Relaxed point defects in ZnInAlO4 (Cmcm)

Each is one defect in a periodic cell, named by the atoms that it adds and removes. Nearby atoms may have rearranged, and its site needn't be the most stable one. Unless it was free, the lattice is the bulk crystal's, which may come from another functional.

One O vacancy (Al12In12O47Zn12, charge +2), loosely relaxed in r2SCAN:
83
Lattice="8.6564 -4.3984 0 0 8.7968 6.3475 0 -8.7968 6.3475" pbc="T T T"
O 4.426 -4.344 1.586
O 7.132 -4.331 1.584
Al 5.756 -3.173 1.584
Zn 2.857 -1.486 1.585
O 1.484 0.064 1.584
O 5.88 -2.15 2.996
O 3.014 2.356 2.963
In 2.904 -4.421 3.148
O 0.063 -2.154 3.057
In 8.639 -4.428 3.169
In 5.723 -0.042 3.184
O 0.094 2.146 3.233
O 2.988 -2.304 3.312
O 5.83 -6.722 3.377
Zn 5.85 -2.969 4.741
Al 2.896 -1.301 4.734
O 1.574 -0.087 4.699
O 7.305 -0.145 4.716
Zn 2.921 1.465 4.744
Zn 8.648 1.467 4.686
Al 0.026 3.094 4.713
Al 5.866 3.05 4.695
O 1.396 4.28 4.707
O 7.305 -8.941 4.802
Zn 2.918 -7.33 4.768
Zn 8.651 -7.33 4.826
Al 0.026 -5.704 4.805
Al 5.868 -5.747 4.827
O 4.489 -4.575 4.757
O 1.397 -4.518 4.81
O 7.183 -4.527 4.765
O 4.266 -0.123 4.75
O 4.487 4.223 4.762
O 5.828 2.076 6.146
In 2.99 -4.311 6.207
O 2.837 -2.254 6.203
O 0.023 2.148 6.181
O 2.987 6.494 6.206
In 5.723 -8.84 6.332
O 0.094 -6.65 6.286
In 0.085 0.044 6.328
In 8.638 4.368 6.345
O 5.943 -6.637 6.408
In 5.813 -0.056 6.354
In 2.904 4.376 6.369
O 5.88 -10.949 6.519
O 8.627 -6.46 6.525
O 3.017 -6.442 6.549
O 5.796 -2.2 6.491
O 2.925 2.275 6.468
O 0.065 6.642 6.455
Zn 8.152 -10.268 7.934
O 4.181 -8.615 7.931
O 7.188 -8.56 7.931
Al 2.724 -7.51 7.93
Al 7.543 -6.723 7.927
Zn 4.843 -6.073 7.937
O 7.153 -4.467 7.931
O 4.288 -4.194 7.933
Al 5.847 -3.2 7.931
Zn 2.819 -1.425 7.933
O 4.283 0.111 7.932
O 7.325 0.111 7.932
O 1.565 0.178 7.932
Al 2.949 1.321 7.93
Zn 5.786 2.85 7.935
Zn 0.041 2.949 7.934
O 1.392 4.52 7.932
Al 0.025 5.701 7.929
O 8.622 -6.461 9.334
O 5.794 -2.201 9.372
O 2.924 2.276 9.392
O 5.936 -6.641 9.466
In 5.814 -0.057 9.511
In 0.082 0.042 9.536
In 2.989 -4.311 9.657
O 2.835 -2.253 9.663
O 0.023 2.146 9.685
O 7.181 -4.526 11.101
Zn 5.849 -2.97 11.121
Al 2.895 -1.3 11.132
O 4.265 -0.121 11.114
O 1.573 -0.086 11.163

One O vacancy (Al12In12O47Zn12), relaxed in r2SCAN:
83
Lattice="8.6564 -4.3984 0 0 8.7968 6.3475 0 -8.7968 6.3475" pbc="T T T"
O 4.404 -4.269 1.59
O 7.109 -4.281 1.563
Al 5.762 -3.089 1.573
Zn 2.873 -1.452 1.582
O 1.548 0.119 1.563
O 5.855 -2.134 3.036
O 0.011 -2.033 3.017
O 2.808 2.264 3.034
In 2.881 -4.405 3.177
In 8.655 -4.227 3.16
In 5.762 -0.001 3.168
O 5.769 -6.685 3.312
O 2.926 -2.282 3.309
Zn 8.653 -7.324 4.717
O 7.299 -0.154 4.736
Al 0 3.065 4.702
O 1.359 4.242 4.734
Zn 0.004 5.835 4.747
O 7.302 -8.923 4.762
Zn 2.897 -7.349 4.753
Al 0.002 -5.716 4.815
Al 5.779 -5.711 4.756
O 1.356 -4.521 4.763
O 4.414 -4.53 4.765
O 7.127 -4.51 4.759
Zn 5.744 -2.952 4.772
Al 2.881 -1.313 4.756
O 1.535 -0.112 4.757
O 4.248 -0.133 4.76
Zn 2.907 1.451 4.771
Al 5.773 3.085 4.761
O 4.409 4.264 4.759
O 5.795 -6.68 6.206
O 2.882 -2.28 6.207
O 0.002 2.112 6.167
O 5.77 2.112 6.205
O 2.869 6.509 6.203
In 0 -8.784 6.346
In 5.792 -8.802 6.349
O -0.001 -6.648 6.304
In 2.867 -4.404 6.35
In 0.002 -0.023 6.34
In 2.876 4.397 6.35
In 5.781 -0.001 6.351
O 5.742 -10.918 6.476
O 2.917 -6.519 6.474
O 0.008 -2.145 6.479
O 5.772 -2.113 6.491
O 2.888 2.284 6.491
O 8.652 2.281 6.464
O 4.253 -8.67 7.935
Al 2.895 -7.487 7.918
Zn 5.782 -5.846 7.927
O 4.414 -4.274 7.931
O 7.134 -4.266 7.93
Al 0.002 -3.123 7.927
Al 5.771 -3.087 7.933
Zn 2.883 -1.447 7.932
O 1.525 0.132 7.929
O 4.244 0.125 7.933
O 7.305 0.141 7.94
Al 2.889 1.311 7.934
Zn 5.774 2.945 7.936
Zn 0.002 2.953 7.928
O 1.351 4.541 7.941
Al 0 5.748 7.94
O 7.304 -8.708 7.956
O 1.357 -4.31 7.956
Zn 0 -5.95 8.174
O 8.645 -6.526 9.367
O 5.765 -2.122 9.38
O 2.885 2.278 9.38
In 2.899 -4.4 9.515
In 0.003 0.002 9.52
In 5.775 -0.005 9.525
O 5.74 -6.674 9.655
O 2.881 -2.279 9.657
O 8.655 -2.269 9.685
O 7.127 -4.524 11.101
Zn 5.768 -2.951 11.102
Al 2.885 -1.313 11.108
O 1.529 -0.123 11.103
O 4.246 -0.133 11.111

One O vacancy (Al12In12O47Zn12, charge +1, atomic moments summing to 0.5 μB), relaxed in r2SCAN:
83
Lattice="8.6564 -4.3984 0 0 8.7968 6.3475 0 -8.7968 6.3475" pbc="T T T"
O 4.443 -4.258 1.606
O 7.163 -4.27 1.606
Al 5.803 -3.082 1.604
Zn 2.884 -1.455 1.569
O 1.506 0.122 1.603
O 0.048 -2.187 3.049
O 5.978 -2.117 3.06
O 2.678 2.277 3.058
In 2.889 -4.406 3.175
In 0.004 -0.108 3.154
In 5.753 0.013 3.173
O 5.812 -6.683 3.297
O 2.97 -2.28 3.295
Al 5.785 -5.715 4.743
O 7.158 -4.521 4.729
Al 2.884 -1.317 4.746
O 1.512 -0.127 4.727
O 7.29 -0.102 4.747
Al 5.763 3.089 4.75
O 7.299 -8.945 4.771
Zn 8.65 -7.384 4.786
Zn 2.889 -7.346 4.774
Al 0.005 -5.725 4.761
O 1.369 -4.543 4.765
O 4.434 -4.522 4.76
Zn 5.761 -2.952 4.783
Al 8.651 -1.223 4.815
O 4.235 -0.123 4.756
Zn 2.893 1.452 4.783
O 1.357 4.293 4.752
O 4.402 4.271 4.757
Zn 0.01 5.898 4.765
O 0 -6.686 6.226
O 5.791 -6.679 6.195
O 2.872 -2.28 6.197
O 0 2.101 6.155
O 5.773 2.12 6.198
O 2.877 6.516 6.196
In 5.76 -8.795 6.344
In 2.89 -4.399 6.345
In 0.003 -0.021 6.347
In 5.754 0.007 6.355
In 2.913 4.405 6.359
O 5.767 -10.911 6.507
O 2.892 -6.516 6.502
O 0.002 -2.126 6.492
O 5.77 -2.109 6.494
O 2.888 2.29 6.497
O 0.001 6.676 6.503
Zn 8.651 -10.21 7.925
O 7.297 -8.676 7.948
Al 2.861 -7.48 7.948
Al 8.651 -7.477 7.946
Zn 5.783 -5.84 7.913
O 1.343 -4.279 7.948
O 4.406 -4.273 7.936
O 7.127 -4.262 7.92
Al 5.763 -3.081 7.942
Zn 2.886 -1.441 7.921
O 1.523 0.139 7.923
O 4.242 0.13 7.939
O 7.303 0.101 7.921
Al 2.889 1.318 7.946
Zn 0.003 2.928 7.917
Zn 5.765 2.942 7.924
O 1.369 4.499 7.922
Al 0.007 5.677 7.929
O 4.227 -8.66 7.95
O 8.61 -6.502 9.385
O 5.755 -2.125 9.396
O 2.906 2.279 9.397
In 2.897 -4.387 9.517
In 8.655 -4.388 9.514
In 5.777 -0.008 9.525
O 5.682 -6.666 9.641
O 2.854 -2.273 9.644
O 0.002 2.119 9.65
O 7.121 -4.525 11.105
Zn 5.769 -2.943 11.124
Al 2.884 -1.309 11.095
O 1.523 -0.125 11.106
O 4.243 -0.128 11.108
In -0.001 -0.007 12.682

One O vacancy (Al12In12O47Zn12, charge +2), loosely relaxed in HSE06:
83
Lattice="8.6564 -4.3984 0 0 8.7968 6.3475 0 -8.7968 6.3475" pbc="T T T"
O 4.425 -4.336 1.584
O 7.135 -4.32 1.585
Al 5.755 -3.163 1.584
Zn 2.859 -1.484 1.586
O 1.484 0.071 1.584
O 5.869 -2.14 2.992
O 3.012 2.361 2.958
In 2.901 -4.42 3.145
O 0.058 -2.147 3.054
In 8.643 -4.426 3.171
In 5.721 -0.039 3.184
O 0.084 2.138 3.239
O 2.975 -2.312 3.317
O 5.827 -6.729 3.378
O 4.502 -4.576 4.746
Zn 5.86 -2.965 4.739
Al 2.894 -1.308 4.738
O 1.572 -0.093 4.707
O 7.304 -0.15 4.717
Zn 2.917 1.462 4.744
Zn 8.649 1.461 4.684
Al 5.874 3.044 4.697
Al 0.026 3.088 4.712
O 1.4 4.271 4.702
O 7.304 -8.946 4.801
Zn 2.916 -7.335 4.769
Zn 8.652 -7.336 4.825
Al 5.877 -5.753 4.826
Al 0.025 -5.71 4.806
O 1.401 -4.527 4.813
O 7.186 -4.529 4.758
O 4.266 -0.129 4.751
O 4.5 4.222 4.772
O 5.826 2.069 6.145
In 3.01 -4.32 6.199
O 2.836 -2.267 6.202
O 0.027 2.142 6.178
O 2.974 6.486 6.202
In 5.72 -8.837 6.334
O 0.084 -6.658 6.28
In 0.074 0.043 6.33
In 8.642 4.371 6.345
O 5.94 -6.648 6.4
In 5.813 -0.054 6.353
In 2.901 4.377 6.372
O 5.869 -10.938 6.522
O 8.618 -6.452 6.524
O 5.793 -2.189 6.491
O 2.925 2.283 6.471
O 0.059 6.649 6.457
O 3.015 -6.437 6.554
Zn 8.152 -10.284 7.934
O 4.184 -8.614 7.932
O 7.191 -8.563 7.931
Al 2.73 -7.508 7.93
Al 7.55 -6.731 7.926
Zn 4.86 -6.071 7.937
O 7.16 -4.436 7.931
O 4.29 -4.191 7.933
Al 5.846 -3.184 7.931
Zn 2.817 -1.424 7.933
O 4.285 0.118 7.932
O 7.322 0.118 7.932
O 1.563 0.181 7.931
Al 2.946 1.325 7.931
Zn 0.035 2.949 7.934
Zn 5.794 2.859 7.936
O 1.387 4.524 7.931
Al 0.022 5.709 7.929
O 8.613 -6.453 9.332
O 5.792 -2.188 9.371
O 2.925 2.283 9.39
O 5.934 -6.651 9.475
In 5.814 -0.054 9.512
In 0.071 0.041 9.532
In 3.008 -4.318 9.665
O 2.834 -2.266 9.663
O 0.027 2.14 9.688
O 7.184 -4.529 11.107
Zn 5.859 -2.965 11.123
Al 2.893 -1.308 11.128
O 4.266 -0.13 11.114
O 1.57 -0.093 11.155

One O vacancy (Al12In12O47Zn12, charge +1, atomic moments summing to 0.6 μB), loosely relaxed in HSE06:
83
Lattice="8.6564 -4.3984 0 0 8.7968 6.3475 0 -8.7968 6.3475" pbc="T T T"
O 4.426 -4.325 1.584
O 7.135 -4.321 1.584
Al 5.77 -3.15 1.584
Zn 2.848 -1.516 1.585
O 1.476 0.056 1.583
O 5.836 -2.168 3.022
O 3.055 2.282 2.961
O 0.047 -2.136 3.055
In 2.918 -4.419 3.185
In 8.626 -4.414 3.177
In 5.736 -0.067 3.179
O 2.956 -2.309 3.322
O 0.089 2.146 3.252
O 5.807 -6.705 3.394
Al 2.896 -1.302 4.739
O 1.566 -0.092 4.708
O 4.273 -0.129 4.748
O 7.302 -0.143 4.72
Zn 2.928 1.466 4.746
Zn 8.646 1.466 4.687
Al 0.016 3.09 4.727
Al 5.834 3.054 4.66
O 4.43 4.207 4.678
O 1.38 4.274 4.723
O 7.301 -8.939 4.797
Zn 2.927 -7.332 4.769
Zn 8.649 -7.331 4.825
Al 0.015 -5.707 4.791
O 4.432 -4.589 4.839
O 1.38 -4.524 4.794
O 7.156 -4.525 4.769
Zn 5.767 -2.986 4.774
Al 5.836 -5.742 4.86
O 5.806 2.093 6.127
O 2.875 -2.246 6.197
O 0.042 2.145 6.189
O 2.956 6.488 6.196
In 5.736 -8.865 6.339
O 0.088 -6.651 6.266
In 0.076 0.044 6.331
In 5.814 -0.034 6.35
In 2.918 4.378 6.332
In 8.625 4.383 6.338
O 5.966 -6.669 6.419
In 2.852 -4.337 6.36
O 5.835 -10.966 6.492
O 8.627 -6.453 6.526
O 5.836 -2.156 6.499
O 2.926 2.283 6.473
O 0.048 6.661 6.458
O 3.057 -6.516 6.553
Zn 8.393 -10.164 7.933
O 4.204 -8.686 7.933
O 7.219 -8.583 7.931
Al 2.766 -7.568 7.931
Al 7.554 -6.747 7.927
Zn 4.857 -6.067 7.936
O 7.209 -4.407 7.931
O 4.401 -4.194 7.933
Al 5.881 -3.168 7.931
Zn 2.823 -1.437 7.932
O 4.298 0.139 7.932
O 7.329 0.141 7.932
O 1.574 0.179 7.931
Al 2.946 1.327 7.931
Zn 5.784 2.87 7.934
Zn 0.05 2.968 7.934
O 1.406 4.539 7.932
Al 0.037 5.719 7.93
O 8.622 -6.453 9.332
O 5.835 -2.156 9.363
O 2.925 2.283 9.389
O 5.961 -6.671 9.453
In 2.85 -4.335 9.504
In 0.073 0.043 9.532
In 5.814 -0.034 9.515
O 2.874 -2.245 9.668
O 0.042 2.143 9.677
O 7.155 -4.525 11.095
Zn 5.766 -2.987 11.088
Al 2.894 -1.302 11.127
O 4.272 -0.131 11.118
O 1.564 -0.092 11.155

One O vacancy (Al12In12O47Zn12), loosely relaxed in HSE06:
83
Lattice="8.6564 -4.3984 0 0 8.7968 6.3475 0 -8.7968 6.3475" pbc="T T T"
O 4.43 -4.32 1.584
O 7.135 -4.329 1.585
Al 5.792 -3.14 1.584
Zn 2.857 -1.543 1.584
O 1.49 0.045 1.583
O 5.799 -2.196 3.047
O 3.094 2.225 2.964
O 0.033 -2.109 3.052
In 2.932 -4.423 3.213
In 8.625 -4.371 3.173
In 5.777 -0.097 3.167
O 0.098 2.175 3.241
O 2.934 -2.313 3.328
O 5.793 -6.699 3.402
Al 5.813 3.058 4.641
O 4.396 4.189 4.638
Al 2.895 -1.309 4.747
O 1.566 -0.092 4.716
O 4.284 -0.147 4.743
O 7.301 -0.137 4.732
Zn 2.95 1.46 4.745
Zn 8.643 1.477 4.701
Al 0.007 3.085 4.73
O 7.301 -8.933 4.786
Zn 2.948 -7.337 4.77
Zn 8.646 -7.319 4.814
Al 0.006 -5.711 4.788
O 1.361 -4.521 4.768
O 7.142 -4.522 4.772
Zn 5.695 -3.006 4.8
O 1.36 4.278 4.75
Al 5.815 -5.738 4.878
O 4.397 -4.606 4.878
O 5.792 2.098 6.118
O 2.876 -2.261 6.197
O 0.039 2.145 6.195
O 2.933 6.483 6.188
In 8.624 -13.167 6.343
In 5.776 -8.895 6.349
O 0.098 -6.622 6.277
In 0.066 0.045 6.331
In 5.81 -0.029 6.348
In 2.933 4.374 6.302
O 5.975 -6.679 6.43
O 5.799 -10.994 6.468
O 8.622 -6.451 6.526
In 2.67 -4.363 6.483
O 5.845 -2.144 6.505
O 2.922 2.275 6.475
O 0.033 6.688 6.463
O 3.095 -6.572 6.551
O 4.234 -8.747 7.933
O 7.257 -8.591 7.931
Al 2.813 -7.615 7.931
Al 7.544 -6.757 7.929
Zn 4.849 -6.041 7.936
Zn 0.202 -5.496 7.932
O 7.214 -4.393 7.931
O 4.41 -4.185 7.934
Al 5.867 -3.167 7.932
Zn 2.826 -1.455 7.932
O 4.297 0.14 7.932
O 1.573 0.168 7.931
O 7.331 0.161 7.932
Al 2.939 1.32 7.932
Zn 5.787 2.878 7.934
Zn 0.054 2.986 7.933
O 1.413 4.551 7.931
Al 0.046 5.739 7.931
O 8.619 -6.451 9.336
O 5.973 -6.681 9.441
In 2.662 -4.362 9.378
O 5.845 -2.144 9.358
O 2.921 2.275 9.388
In 0.065 0.044 9.532
In 5.81 -0.028 9.517
O 2.877 -2.261 9.667
O 0.039 2.145 9.67
O 7.141 -4.523 11.092
Zn 5.692 -3.007 11.062
Al 2.893 -1.309 11.117
O 1.565 -0.092 11.147
O 4.283 -0.148 11.122
